Relaxed structures: amorphous SiO2/HfO2 with an oxide layer of 50% La and 50% V

Each slab has the added oxide between SiO2 below and HfO2 above. Learned potentials melted, quenched and relaxed it. DFT then relaxed only its middle, for up to 12 steps.

A slab (Hf24La4O112Si24V4), relaxed in r2SCAN:
168
Lattice="10.5 0 0 0 10.5 0 0 0 30" pbc="T T F"
O 7.251 0.693 5.412
O 0.292 7.362 5.443
O 4.544 0.043 5.496
O 9.718 9.804 5.528
O 3.735 7.748 5.637
O 1.915 9.595 5.568
O 5.562 2.706 5.886
O 0.119 4.393 5.861
Si 5.759 1.071 6.049
Si 0.486 8.895 6.012
Si 3.477 9.357 6.018
Si 8.717 0.44 6.144
O 9.642 1.796 6.142
O 4.323 5.068 6.142
Si 0.344 5.976 6.339
Si 3.5 6.407 6.599
Si 5.507 4.121 6.758
O 1.92 6.02 6.817
Si 10.071 3.192 6.855
O 6.832 5.11 6.889
O 9.479 6.137 7.269
O 5.866 0.78 7.645
O 8.721 3.647 7.62
O 0.529 8.757 7.647
O 3.595 9.379 7.646
O 8.28 10.356 7.616
Si 8.234 5.179 7.756
O 4.152 6.838 8.026
O 6.113 8.684 8.032
O 0.654 3.058 8.071
O 5.189 3.599 8.266
Si 6.819 10.139 8.299
Si 4.563 8.34 8.45
O 0.574 0.648 8.643
Si 0.458 9.596 9.019
Si 0.358 2.097 9.334
O 8.282 5.516 9.366
O 3.102 4.506 9.532
Si 4.509 3.66 9.729
O 9.635 9.184 9.824
O 0.5 5.246 9.893
O 6.844 10.24 9.92
O 9.38 2.204 10.013
O 4.297 8.364 10.021
O 1.724 9.322 9.99
Si 1.761 4.319 10.41
O 4.204 2.278 10.473
O 1.361 2.717 10.462
Si 9.493 5.601 10.478
O 5.567 4.476 10.709
O 9.355 7.033 11.23
Si 9.455 8.65 11.345
O 1.747 7.118 11.432
Si 8.992 2.833 11.471
Si 1.731 8.72 11.479
Si 6.731 9.892 11.523
O 9.331 4.417 11.579
Si 4.429 8.127 11.601
O 7.397 2.802 11.729
O 5.925 8.51 11.942
O 2.198 4.675 11.954
O 8.229 9.44 11.984
Si 6.208 3.868 12.056
O 4.111 6.655 12.208
O 0.316 9.101 12.178
O 3.18 9.159 12.154
O 5.929 0.521 12.295
La 3.882 1.363 12.494
O 9.897 1.979 12.518
Si 2.57 6.162 12.456
O 5.09 3.284 13.096
O 6.75 4.99 13.165
Si 9.898 1.384 14.022
O 2.186 6.448 13.985
O 9.961 6.212 14.084
O 8.586 0.437 14.25
O 2.407 2.87 14.259
O 0.717 0.61 14.566
V 5.93 4.376 14.653
O 4.424 10.249 14.788
O 9.494 2.617 15.049
O 6.793 3.017 15.126
V 0.676 6.639 15.052
O 4.26 4.496 15.348
O 1.125 8.341 15.476
V 2.653 3.789 15.566
O 6.669 5.54 15.718
Hf 7.858 1.29 15.855
O 1.407 5.029 15.872
La 8.899 4.616 16.012
Hf 0.827 10.157 16.341
V 4.519 10.151 16.389
O 6.046 0.7 16.65
O 10.102 6.605 16.576
O 9.58 0.558 16.833
O 2.788 10.49 16.817
O 2.663 2.755 16.948
O 4.737 8.497 16.864
O 8.009 2.56 17.446
La 2.591 7.295 17.603
La 6.298 6.817 17.879
O 0.609 8.735 18.061
O 8.311 5.459 18.263
O 4.256 5.785 18.348
O 8.108 8.114 18.363
O 4.528 0.309 18.544
O 0.993 0.83 18.526
O 7.878 0.182 18.633
Hf 2.928 1.663 18.647
O 1.044 5.947 18.634
Hf 9.796 7.061 18.619
Hf 6.313 1.513 18.738
Hf 9.456 1.559 18.72
O 4.831 2.87 18.92
O 10.06 3.397 19.323
O 2.765 8.555 19.624
O 2.511 3.277 19.764
O 7.639 2.549 19.875
Hf 4.318 4.582 19.918
O 6.035 8.345 19.891
Hf 0.968 9.683 19.927
Hf 8.129 4.421 20.007
Hf 7.904 9.312 20.027
Hf 1.035 4.609 20.063
Hf 4.457 9.537 20.124
O 9.827 8.413 20.238
O 6.264 5.308 20.289
O 6.153 0.396 20.529
O 2.737 0.486 20.489
O 9.752 0.471 20.459
O 9.707 5.716 20.517
O 2.753 5.686 20.613
O 0.982 4.494 22.159
O 4.481 4.492 22.157
O 7.979 4.495 22.16
O 0.983 9.745 22.156
O 4.48 9.741 22.157
O 7.979 9.744 22.154
O 0.98 7.02 22.35
O 0.982 1.771 22.351
O 4.481 1.768 22.352
O 7.98 1.771 22.351
O 4.481 7.017 22.351
O 7.98 7.019 22.351
Hf 2.73 0.654 22.642
Hf 6.23 0.654 22.642
Hf 9.731 0.657 22.638
Hf 2.729 5.903 22.64
Hf 6.229 5.903 22.642
Hf 9.73 5.905 22.642
Hf 0.982 3.24 23.742
Hf 4.481 3.239 23.74
Hf 7.981 3.239 23.742
Hf 0.982 8.49 23.738
Hf 4.481 8.487 23.741
Hf 7.981 8.49 23.738
O 2.731 4.531 24.113
O 6.228 4.53 24.114
O 9.73 4.533 24.115
O 2.73 9.78 24.114
O 6.231 9.781 24.113
O 9.73 9.783 24.108
O 2.731 2.09 24.169
O 6.231 2.09 24.168
O 9.731 2.092 24.166
O 2.73 7.339 24.165
O 6.231 7.34 24.167
O 9.731 7.343 24.166

A slab (Hf24La4O112Si24V4), relaxed in r2SCAN:
168
Lattice="10.5 0 0 0 10.5 0 0 0 30" pbc="T T F"
O 6.674 5.241 5.388
O 9.338 4.465 5.529
O 5.724 2.921 5.633
O 8.583 6.984 5.618
O 5.652 0.36 5.762
O 3.814 4.537 5.843
O 0.932 2.723 5.905
O 0.122 8.522 5.86
O 7.84 9.416 5.856
Si 8.158 5.497 6.018
O 5.369 8.294 6.008
O 1.144 0.239 6.103
Si 5.435 4.437 6.087
O 3.397 1.702 6.196
O 3.029 6.829 6.225
Si 9.041 8.372 6.274
Si 5.002 1.686 6.378
Si 6.322 9.556 6.422
Si 0.051 3.935 6.483
Si 1.845 1.586 6.605
O 1.177 5.092 6.705
O 2.973 9.179 6.75
Si 1.333 9.261 6.707
Si 2.759 5.348 6.806
Si 4.019 7.942 6.84
O 5.596 4.886 7.649
O 8.157 5.403 7.646
O 5.412 1.902 7.924
O 9.838 3.473 7.878
O 8.956 8.503 7.896
O 6.14 9.698 8.04
O 1.737 1.59 8.225
O 4.577 7.365 8.277
O 0.969 8.95 8.263
O 3.217 5.222 8.389
Si 8.679 4.283 8.696
Si 4.744 5.787 8.702
Si 9.995 9.21 8.909
O 9.903 0.354 8.958
O 7.448 3.324 9.154
Si 6.215 2.29 9.275
Si 0.679 1.337 9.518
Si 6.306 9.813 9.633
O 6.687 0.882 9.952
O 9.035 5.144 9.978
O 5.212 5.618 10.211
O 4.892 9.337 10.239
O 10.48 2.641 10.283
O 9.92 8.43 10.319
O 5.227 2.974 10.403
O 7.448 9.023 10.493
O 1.653 0.738 10.633
Si 5.426 4.394 11.277
Si 8.653 8.278 11.303
Si 8.456 5.188 11.486
O 6.983 4.522 11.746
O 8.345 6.775 11.782
Si 10.357 2.919 11.937
Si 4.662 9.243 11.854
La 3.205 1.625 11.97
O 3.04 9.187 12.129
O 9.562 4.358 12.302
O 5.1 0.22 12.387
O 4.3 4.292 12.401
O 1.363 3.217 12.505
O 9.489 1.758 12.594
O 5.462 8.069 12.588
O 9.012 9.086 12.681
La 7.47 0.753 12.997
O 1.103 8.244 13.664
Si 2.482 9.13 13.672
O 2.042 0.17 14.028
La 2.625 4.494 14.047
V 9.922 8.463 14.146
O 6.158 2.242 14.245
O 3.223 2.367 14.33
O 9.463 6.878 14.525
O 7.024 9.688 14.483
Hf 5.694 8.351 14.606
O 3.598 8.502 14.603
Si 2.359 1.299 15.212
O 6.66 6.813 15.405
O 9.79 9.428 15.434
O 7.604 3.997 15.633
O 1.06 2.018 15.82
V 6.473 2.679 15.823
Hf 8.467 5.717 15.889
O 3.315 0.513 16.278
O 2.441 4.279 16.406
O 4.248 6.06 16.533
O 7.243 1.432 16.564
O 4.948 3.227 16.639
O 5.341 8.91 16.629
O 9.98 5.09 17.024
V 3.981 4.553 17.332
Hf 0.835 3.303 17.442
V 4.229 10.05 17.431
Hf 5.9 6.889 17.473
O 7.894 6.475 17.607
La 8.949 10.409 17.963
O 9.619 2.383 18.078
O 3.217 9.116 18.343
O 5.696 5.068 18.361
O 5.059 0.61 18.464
O 1.852 2.128 18.544
O 3.286 4.59 18.866
O 9.459 8.015 18.934
O 0.444 10.322 18.927
O 5.369 7.859 19.027
Hf 9.347 5.856 19.067
O 0.576 4.636 19.247
O 7.861 1.559 19.647
Si 9.001 2.68 19.558
O 8.262 4.133 19.637
O 7.278 9.697 19.713
O 2.214 7.032 20.112
Hf 0.75 8.539 20.138
O 7.553 6.397 20.237
Hf 6.064 0.913 20.255
Hf 1.452 1.22 20.273
Hf 6.192 4.826 20.296
Hf 3.902 8.188 20.261
Hf 2.07 4.767 20.524
Hf 8.156 8.262 20.644
O 10.142 2.448 20.699
O 5.499 2.885 20.654
O 2.245 9.801 20.666
O 2.418 2.911 20.927
O 4.735 6.204 20.89
O 10.099 6.648 20.85
O 4.885 9.882 20.915
O 9.747 9.595 20.997
O 0.978 1.116 22.48
O 6.227 1.108 22.475
O 0.972 4.625 22.477
O 6.221 4.611 22.47
O 0.98 8.13 22.487
O 6.228 8.106 22.478
O 3.697 1.114 22.672
O 8.947 1.115 22.676
O 3.691 4.614 22.663
O 8.944 4.62 22.67
O 3.698 8.117 22.675
O 8.95 8.119 22.682
Hf 4.808 2.865 22.952
Hf 10.057 2.869 22.957
Hf 4.812 6.363 22.953
Hf 10.062 6.369 22.966
Hf 4.813 9.865 22.959
Hf 10.066 9.869 22.971
Hf 2.224 1.118 24.065
Hf 7.473 1.112 24.063
Hf 2.224 4.618 24.06
Hf 7.469 4.613 24.058
Hf 2.229 8.119 24.07
Hf 7.475 8.112 24.067
O 0.923 2.877 24.431
O 6.172 2.864 24.429
O 0.931 6.373 24.44
O 6.176 6.357 24.432
O 6.178 9.861 24.436
O 3.367 2.868 24.482
O 8.614 2.866 24.482
O 3.374 6.364 24.481
O 8.619 6.362 24.491
O 0.929 9.877 24.451
O 3.373 9.869 24.487
O 8.619 9.866 24.493

A slab (Hf24La4O112Si24V4), relaxed in r2SCAN:
168
Lattice="10.5 0 0 0 10.5 0 0 0 30" pbc="T T F"
O 9.456 5.36 5.422
O 6.75 5.894 5.443
O 4.896 7.964 5.418
O 4.37 0.25 5.718
O 0.571 7.324 5.718
O 1.628 4.806 5.804
O 2.514 9.02 5.819
O 4.18 5.397 5.876
Si 5.356 6.507 6.037
Si 4.083 9.208 6.142
O 6.089 2.103 6.185
O 3.513 2.834 6.163
Si 8.049 5.33 6.249
Si 0.357 5.767 6.157
O 0.042 10.028 6.172
Si 1.043 8.726 6.379
Si 4.574 1.642 6.536
Si 3.06 4.377 6.477
O 7.927 3.803 6.757
O 8.487 1.21 6.954
Si 7.349 2.369 7.165
Si 9.803 0.37 7.376
O 8.207 6.273 7.569
O 5.62 6.753 7.619
O 4.476 9.098 7.723
O 0.142 5.611 7.778
O 1.114 8.47 7.971
O 4.504 1.344 8.141
O 0.369 1.413 8.081
O 2.906 4.525 8.1
O 9.441 9.755 8.505
Si 4.758 7.742 8.557
O 6.78 2.412 8.701
Si 9.351 6.058 8.683
O 3.315 7.041 8.723
Si 0.017 8.71 9.129
Si 5.598 1.456 9.306
Si 3.315 5.503 9.321
O 9.717 7.37 9.525
Si 0.758 1.936 9.553
O 6.13 0 9.667
O 0.381 3.494 9.817
O 4.705 4.897 9.944
O 8.934 5.071 9.916
O 5.31 8.113 10.03
O 2.315 1.709 10.063
O 0.792 9.091 10.448
O 4.917 2.233 10.545
O 2.331 5.568 10.59
Si 6.263 9.284 10.727
O 8.003 1.452 10.794
O 0.182 1.122 10.866
Si 9.985 4.28 10.9
O 7.682 8.601 10.904
Si 5.162 3.759 11.019
O 6.754 3.806 11.287
Si 1.708 1.215 11.526
O 0.174 5.498 11.794
V 7.755 2.494 11.938
Si 1.724 6.016 12.006
Si 1.166 9.083 12.012
O 9.294 3.41 12.059
O 5.788 9.864 12.189
O 2.224 10.315 12.159
La 8.59 7.123 12.256
O 1.738 7.601 12.307
O 4.406 3.934 12.421
O 1.686 2.411 12.6
O 10.372 9.397 12.898
O 6.987 1.579 13.226
O 7.197 5.553 13.232
O 2.425 5.329 13.274
Si 6.537 10.485 13.522
O 7.932 9.657 13.704
Si 3.74 4.503 13.763
O 9.331 7.598 14.342
Si 9.422 9.198 14.26
V 1.571 2.636 14.368
O 4.758 5.371 14.637
O 3.226 3.277 14.716
V 6.464 5.892 14.691
O 5.619 10.454 14.828
O 0.359 3.622 14.897
O 6.43 7.518 14.877
O 1.605 1.206 15.129
O 9.835 10.086 15.491
O 7.335 5.12 15.998
La 3.85 0.955 16.259
O 7.731 1.048 16.825
La 6.54 9.044 16.826
O 3.409 9.301 16.77
La 9.845 4.415 16.991
O 0.86 8.139 17.142
Hf 9.583 0.365 17.333
O 5.568 3.239 17.373
O 10.317 2.297 17.557
O 3.2 6.746 17.583
O 2.679 2.24 17.788
V 2.534 8.188 17.793
Hf 6.521 5.125 17.906
O 5.986 7.089 17.949
O 8.693 8.974 18
O 5.487 0.233 18.086
O 0.715 5.685 18.241
O 8.57 6.004 18.416
O 0.913 0.142 18.521
Hf 6.855 1.794 18.534
Hf 10.119 7.555 18.64
Hf 3.997 3.358 18.788
O 7.6 3.7 18.957
O 4.865 5.148 19.04
O 8.58 0.813 19.12
Hf 0.928 2.213 19.292
O 3.835 8.787 19.376
O 1.509 7.885 19.486
O 5.022 2.069 19.705
Hf 5.049 7.085 19.828
O 2.316 3.691 19.893
O 10.213 3.788 19.851
Hf 1.497 5.507 20.124
O 6.336 8.822 20.106
Hf 4.847 10.462 20.101
Hf 8.588 4.965 20.262
O 9.92 8.885 20.309
Hf 1.309 9.802 20.306
Hf 8.118 9.77 20.281
O 2.972 0.628 20.6
O 6.815 6.139 20.61
O 6.737 0.806 20.682
O 0.116 1.039 20.731
O 10.129 6.292 20.651
O 3.249 6.355 20.701
O 1.446 4.964 22.325
O 4.953 4.965 22.327
O 8.447 4.962 22.328
O 1.446 10.214 22.325
O 4.956 10.214 22.326
O 8.447 10.212 22.329
O 1.445 2.238 22.517
O 4.948 2.239 22.519
O 8.445 2.237 22.525
O 1.448 7.489 22.517
O 4.95 7.489 22.52
O 8.448 7.488 22.523
Hf 3.198 1.125 22.808
Hf 6.697 1.122 22.814
Hf 10.195 1.123 22.811
Hf 3.198 6.375 22.808
Hf 6.699 6.372 22.812
Hf 10.197 6.373 22.81
Hf 1.447 3.709 23.907
Hf 4.948 3.708 23.909
Hf 8.446 3.708 23.912
Hf 1.449 8.959 23.907
Hf 4.951 8.959 23.909
Hf 8.449 8.958 23.912
O 3.195 2.561 24.332
O 6.694 2.558 24.339
O 10.198 2.56 24.336
O 3.196 5.001 24.278
O 6.697 4.999 24.286
O 10.196 5.001 24.283
O 3.198 7.811 24.334
O 6.699 7.808 24.338
O 10.2 7.81 24.335
O 6.698 10.249 24.287
O 3.199 10.251 24.277
O 10.198 10.251 24.284

A slab (Hf24La4O112Si24V4), relaxed in r2SCAN:
168
Lattice="10.5 0 0 0 10.5 0 0 0 30" pbc="T T F"
O 3.771 7.743 5.362
O 9.585 5.311 5.466
O 9.933 0.17 5.64
O 9.465 2.635 5.589
O 1.26 6.575 5.639
O 5.697 9.625 5.643
O 1.648 9.165 5.74
O 7.476 1.032 6.003
O 9.752 8.157 6.019
O 6.062 6.858 6.133
Si 2.315 7.725 6.059
Si 5.131 8.196 6.149
Si 10.224 6.617 6.204
O 4.958 1.707 6.34
Si 9.016 1.282 6.357
Si 9.757 3.975 6.394
Si 0.182 9.459 6.356
Si 6.038 0.501 6.466
O 5.662 4.224 6.708
O 0.708 3.971 7.111
Si 4.71 3.021 7.277
O 3.136 3.356 7.306
Si 5.891 5.716 7.308
O 8.655 4.036 7.582
O 2.402 7.455 7.669
O 4.741 8.423 7.72
O 9.818 6.382 7.775
O 0.458 9.829 7.932
O 6.136 0.165 8.025
O 9.345 1.273 7.977
Si 1.774 3.389 8.176
O 4.539 5.926 8.199
O 7.151 5.95 8.296
Si 8.667 5.42 8.416
Si 3.788 7.325 8.476
O 1.317 1.88 8.607
Si 0.189 0.711 8.766
O 5.104 2.772 8.822
Si 6.092 0.011 9.622
O 2.07 3.95 9.687
O 8.841 5.168 10.003
O 3.587 7.658 10.029
O 7.107 9.32 10.04
O 4.603 10.11 10.028
O 10.424 0.5 10.318
Si 5.517 2.873 10.368
O 6.28 1.395 10.577
O 2.269 9.894 10.729
O 6.477 4.118 10.754
Si 3.658 9.079 10.834
O 9.309 8.277 10.969
O 7.053 6.767 11.137
O 4.095 2.961 11.203
Si 2.47 3.293 11.156
Si 7.684 5.2 11.176
Si 7.692 8.297 11.171
Si 1.14 0.331 11.39
O 1.709 1.883 11.607
O 1.005 7.077 11.943
O 2.119 4.534 12.163
Si 10.382 8.252 12.214
O 4.263 8.836 12.285
O 0.484 9.788 12.477
O 8.272 4.913 12.614
O 7.224 8.932 12.594
Si 1.645 5.906 12.906
La 5.451 0.264 13.337
O 9.506 7.814 13.476
La 5.131 6.997 13.705
O 2.789 6.611 13.825
O 3.233 0.977 14.029
O 5.622 4.806 14.139
O 0.645 5.603 14.159
V 8.094 8.794 14.386
O 5.888 2.089 14.674
O 7.079 10.115 14.743
La 8.857 5.339 14.812
O 7.336 7.365 14.873
Si 5.347 3.545 15.078
O 4.504 8.987 15.102
V 2.89 1.795 15.413
O 3.726 3.344 15.408
V 1.465 6.863 15.476
O 9.316 9.254 15.463
O 1.188 2.073 15.552
O 1.575 8.569 15.637
O 9.579 3.53 16.03
O 10.416 6.78 16.348
O 5.341 6.828 16.354
O 6.102 3.838 16.534
Si 10.467 2.367 16.618
O 2.527 6.242 16.559
V 4.861 8.464 16.675
O 3.333 0.858 16.778
O 9.753 0.887 16.887
Hf 0.084 9.192 16.937
O 6.131 9.324 17.225
La 6.23 1.34 17.643
Hf 6.205 5.473 17.608
O 8.121 5.897 17.553
O 0.611 2.589 18.181
O 3.802 8.218 18.152
O 9.081 8.488 18.165
O 8.127 2.563 18.435
O 0.961 5.267 18.441
O 1.028 7.839 18.436
O 4.26 2.647 18.5
O 4.372 5.465 18.516
Hf 9.794 6.451 18.52
O 0.966 10.447 18.472
Hf 2.626 6.381 18.742
Hf 2.915 1.086 18.886
Hf 9.528 1.082 18.984
O 7.705 0.143 19.085
O 4.729 0.185 19.114
O 6.426 4.894 19.571
Hf 0.884 3.838 19.925
O 9.522 4.914 19.915
Hf 4.515 3.902 19.966
Hf 8.12 8.933 19.967
Hf 4.381 8.965 20.012
Hf 7.905 3.652 20.057
Hf 0.978 9.065 20.078
O 2.651 4.891 20.225
O 6.235 8.102 20.328
O 2.668 10.146 20.339
O 2.471 2.366 20.392
O 9.705 7.548 20.434
O 9.779 10.149 20.428
O 9.761 2.416 20.507
O 6.16 2.553 20.527
O 2.729 7.615 20.456
O 0.937 3.587 22.131
O 4.442 3.586 22.124
O 7.941 3.587 22.127
O 0.942 8.838 22.141
O 4.444 8.838 22.141
O 7.945 8.841 22.142
O 0.941 1.06 22.328
O 4.441 1.058 22.327
O 7.941 1.059 22.335
O 0.943 6.312 22.328
O 4.443 6.312 22.324
O 7.942 6.314 22.329
Hf 2.691 2.176 22.611
Hf 6.191 2.174 22.612
Hf 9.691 2.177 22.616
Hf 2.693 7.429 22.622
Hf 6.192 7.429 22.621
Hf 9.693 7.43 22.623
Hf 0.941 4.84 23.715
Hf 4.441 4.839 23.709
Hf 7.94 4.839 23.713
Hf 0.941 10.094 23.723
Hf 4.441 10.093 23.724
Hf 7.941 10.091 23.727
O 2.691 0.743 24.145
O 6.188 0.74 24.148
O 9.692 0.742 24.149
O 2.692 3.547 24.08
O 6.19 3.545 24.081
O 9.688 3.547 24.088
O 2.693 5.987 24.142
O 6.189 5.986 24.142
O 9.691 5.987 24.142
O 2.691 8.8 24.095
O 6.193 8.797 24.096
O 9.694 8.799 24.098

A slab (Hf24La4O112Si24V4), relaxed in r2SCAN:
168
Lattice="10.5 0 0 0 10.5 0 0 0 30" pbc="T T F"
O 0.125 0.099 5.353
O 0.422 7.996 5.41
O 2.744 9.601 5.56
O 8.546 9.056 5.657
O 8.246 1.367 5.777
Si 1.164 9.407 5.819
O 8.871 6.288 5.92
O 7.656 3.997 5.962
Si 9.131 0.048 6.06
Si 9.46 7.758 6.14
O 4.395 0.877 6.51
O 6.388 6.367 6.497
O 4.925 8.612 6.575
Si 7.702 5.45 6.696
Si 3.871 9.848 6.745
Si 7.792 2.586 6.767
O 3.899 6.18 7.217
O 3.931 3.467 7.321
Si 5.206 7.167 7.258
O 6.352 2.299 7.421
O 1.158 9.436 7.43
Si 4.771 2.083 7.553
O 9.299 10.493 7.689
O 9.624 7.905 7.776
O 8.867 2.793 7.978
Si 3.706 4.853 8.153
Si 10.282 9.322 8.237
O 7.91 5.144 8.302
O 3.472 9.816 8.332
O 5.641 7.363 8.823
O 2.251 5.004 8.852
O 4.45 1.598 9.066
Si 8.786 3.986 9.089
O 10.177 4.739 9.346
O 4.825 4.969 9.38
Si 3.713 0.254 9.647
O 10.282 9.649 9.8
Si 1.149 4.628 10.005
Si 5.394 6.345 10.04
O 7.675 0.552 10.129
O 2.454 0.872 10.435
O 8.295 3.201 10.444
O 1.193 3.104 10.558
Si 8.914 10.033 10.591
O 4.452 9.773 10.7
O 6.818 6.316 10.84
O 4.311 7.091 10.993
O 8.446 8.578 11.061
Si 8.097 1.77 11.191
O 1.267 5.705 11.213
Si 2.039 2.052 11.481
O 9.373 0.711 11.679
Si 4.62 8.529 11.707
Si 7.427 7.519 11.76
O 3.235 3.025 12.093
O 6.212 8.521 12.16
O 7.385 2.012 12.602
O 1.29 1.366 12.73
Si 1.002 5.786 12.813
O 8.238 6.879 12.963
O 10.073 5.105 13.152
O 3.964 8.547 13.165
O 3.948 0.652 13.261
O 1.069 7.292 13.384
Si 3.17 3.648 13.6
O 2.188 4.974 13.572
O 7.531 4.374 13.709
Si 8.636 5.559 13.814
La 9.818 0.447 14.092
Si 7.731 2.791 14.054
O 1.407 9.814 14.112
V 2.669 0.733 14.182
O 9.331 2.627 14.378
O 6.012 7.031 14.427
V 5.412 8.555 14.385
O 4.424 4.11 14.455
O 2.483 2.517 14.584
Si 1.058 8.305 14.677
O 6.437 9.902 14.719
O 6.984 1.995 15.219
O 10.021 8.535 15.167
O 8.906 5.877 15.363
La 3.873 6.057 15.662
O 4.425 8.401 15.744
O 3.196 0.328 15.797
O 2.092 7.883 15.813
Hf 6.879 0.37 16.554
O 9.151 0.734 16.564
La 10.213 4.177 16.591
O 2.108 4.86 16.65
O 1.021 2.006 16.762
La 3.587 2.723 16.837
Hf 9.073 7.473 16.755
O 7.708 9.023 16.81
O 5.325 4.791 17.218
Hf 3.195 9.214 17.214
V 0.143 0.754 17.448
O 0.073 6.295 17.429
O 1.063 9.847 17.366
O 5.481 1.536 17.491
O 7.329 6.65 17.57
O 5.321 9.515 17.636
O 8.021 4.247 18.364
V 6.445 5.246 18.397
O 3.083 7.496 18.391
O 3.166 0.278 18.732
Hf 1.749 5.577 18.704
O 9.022 8.162 18.722
Hf 6.905 8.458 18.736
O 3.029 3.877 18.777
O 7.357 0.197 18.873
O 0.218 4.149 19.043
O 10.478 1.154 19.149
Hf 5.251 0.508 19.288
O 5.7 6.854 19.288
O 5.849 4.504 19.821
Hf 9.049 4.076 20.105
O 0.834 6.663 20.068
O 5.385 9.166 20.151
Hf 1.812 0.325 20.288
Hf 8.88 0.33 20.318
Hf 4.053 7.589 20.295
O 5.199 2.067 20.391
Hf 4.087 3.682 20.422
Hf 9.787 7.674 20.488
O 0.103 9.625 20.557
O 3.214 5.705 20.666
O 8.508 5.86 20.742
O 8.374 2.238 20.777
O 2.745 9.151 20.846
O 2.502 2.126 20.868
O 8.015 9.081 20.852
O 4.071 0.454 22.476
O 9.323 0.456 22.488
O 4.071 3.961 22.481
O 9.322 3.958 22.489
O 4.07 7.454 22.478
O 9.323 7.452 22.488
O 1.544 0.454 22.674
O 6.795 0.455 22.678
O 1.541 3.958 22.669
O 6.796 3.956 22.678
O 1.54 7.452 22.674
O 6.795 7.456 22.681
Hf 2.66 2.207 22.956
Hf 7.913 2.205 22.969
Hf 2.661 5.705 22.961
Hf 7.913 5.707 22.972
Hf 2.659 9.203 22.958
Hf 7.911 9.206 22.97
Hf 0.078 0.454 24.069
Hf 5.321 0.454 24.063
Hf 0.079 3.955 24.07
Hf 5.325 3.956 24.066
Hf 0.076 7.453 24.072
Hf 5.32 7.455 24.067
O 4.028 2.206 24.43
O 9.282 2.205 24.443
O 4.026 5.714 24.439
O 9.28 5.711 24.449
O 4.027 9.207 24.431
O 9.284 9.207 24.441
O 1.225 2.208 24.485
O 6.469 2.205 24.49
O 1.225 5.7 24.492
O 6.468 5.704 24.494
O 1.226 9.202 24.491
O 6.469 9.206 24.494
